Relaxed structures from a DFT study of Fe on Ta's site in Ta (Im-3m)

They can include metastable forms and reference structures, such as a clean host or a free molecule. Learned potentials proposed many of the starting structures, and made any amorphous part.

A periodic cell (FeTa127, net moment 0.1 μB), relaxed in r2SCAN:
128
Lattice="0 13.2177 0 13.2177 0 0 0 0 -13.2177" pbc="T T T"
Ta 3.293 0 -13.206
Ta 6.609 0 -13.21
Ta 9.925 0 -13.206
Ta 0 3.293 -13.206
Ta 3.29 3.29 -13.203
Ta 6.609 3.298 -13.211
Ta 9.928 3.29 -13.203
Ta 0 6.609 -13.21
Ta 3.298 6.609 -13.211
Ta 6.609 6.609 -13.215
Ta 9.92 6.609 -13.211
Ta 0 9.925 -13.206
Ta 3.29 9.928 -13.203
Ta 6.609 9.92 -13.211
Ta 9.928 9.928 -13.203
Ta 4.941 1.651 -11.565
Ta 8.276 1.651 -11.565
Ta 1.651 4.941 -11.565
Ta 11.566 4.941 -11.565
Ta 4.954 4.954 -11.566
Ta 8.264 4.954 -11.566
Ta 1.651 8.276 -11.565
Ta 4.954 8.264 -11.566
Ta 8.264 8.264 -11.566
Ta 11.566 8.276 -11.565
Ta 4.941 11.566 -11.565
Ta 8.276 11.566 -11.565
Ta 1.602 1.602 -11.516
Ta 11.615 1.602 -11.516
Ta 1.602 11.615 -11.516
Ta 11.615 11.615 -11.516
Fe 0 0 -9.913
Ta 3.333 0 -9.913
Ta 6.609 0 -9.913
Ta 9.885 0 -9.913
Ta 0 3.333 -9.913
Ta 3.293 3.293 -9.913
Ta 6.609 3.296 -9.913
Ta 9.925 3.293 -9.913
Ta 0 6.609 -9.913
Ta 3.296 6.609 -9.913
Ta 6.609 6.609 -9.913
Ta 9.921 6.609 -9.913
Ta 0 9.885 -9.913
Ta 3.293 9.925 -9.913
Ta 6.609 9.921 -9.913
Ta 9.925 9.925 -9.913
Ta 1.602 1.602 -8.311
Ta 11.615 1.602 -8.311
Ta 4.941 1.651 -8.262
Ta 8.276 1.651 -8.262
Ta 1.651 4.941 -8.262
Ta 11.566 4.941 -8.262
Ta 4.954 4.954 -8.261
Ta 8.264 4.954 -8.261
Ta 1.651 8.276 -8.262
Ta 4.954 8.264 -8.261
Ta 8.264 8.264 -8.261
Ta 11.566 8.276 -8.262
Ta 1.602 11.615 -8.311
Ta 4.941 11.566 -8.262
Ta 8.276 11.566 -8.262
Ta 11.615 11.615 -8.311
Ta 0 0 -6.58
Ta 3.293 0 -6.62
Ta 6.609 0 -6.617
Ta 9.925 0 -6.62
Ta 0 3.293 -6.62
Ta 3.29 3.29 -6.624
Ta 6.609 3.298 -6.615
Ta 9.928 3.29 -6.624
Ta 0 6.609 -6.617
Ta 3.298 6.609 -6.615
Ta 6.609 6.609 -6.612
Ta 9.92 6.609 -6.615
Ta 0 9.925 -6.62
Ta 3.29 9.928 -6.624
Ta 6.609 9.92 -6.615
Ta 9.928 9.928 -6.624
Ta 1.651 1.651 -4.972
Ta 4.954 1.653 -4.959
Ta 8.264 1.653 -4.959
Ta 11.566 1.651 -4.972
Ta 1.653 4.954 -4.959
Ta 4.956 4.956 -4.957
Ta 8.261 4.956 -4.957
Ta 11.565 4.954 -4.959
Ta 1.653 8.264 -4.959
Ta 4.956 8.261 -4.957
Ta 8.261 8.261 -4.957
Ta 11.565 8.264 -4.959
Ta 1.651 11.566 -4.972
Ta 4.954 11.565 -4.959
Ta 8.264 11.565 -4.959
Ta 11.566 11.566 -4.972
Ta 0 0 -3.304
Ta 3.296 0 -3.304
Ta 6.609 0 -3.304
Ta 9.921 0 -3.304
Ta 0 3.296 -3.304
Ta 3.298 3.298 -3.304
Ta 6.609 3.302 -3.304
Ta 9.92 3.298 -3.304
Ta 0 6.609 -3.304
Ta 3.302 6.609 -3.304
Ta 6.609 6.609 -3.304
Ta 9.916 6.609 -3.304
Ta 0 9.921 -3.304
Ta 3.298 9.92 -3.304
Ta 6.609 9.916 -3.304
Ta 9.92 9.92 -3.304
Ta 4.956 4.956 -1.652
Ta 8.261 4.956 -1.652
Ta 4.956 8.261 -1.652
Ta 8.261 8.261 -1.652
Ta 1.651 1.651 -1.637
Ta 4.954 1.653 -1.65
Ta 8.264 1.653 -1.65
Ta 11.566 1.651 -1.637
Ta 1.653 4.954 -1.65
Ta 11.565 4.954 -1.65
Ta 1.653 8.264 -1.65
Ta 11.565 8.264 -1.65
Ta 1.651 11.566 -1.637
Ta 4.954 11.565 -1.65
Ta 8.264 11.565 -1.65
Ta 11.566 11.566 -1.637
Ta 0 0 -0.029
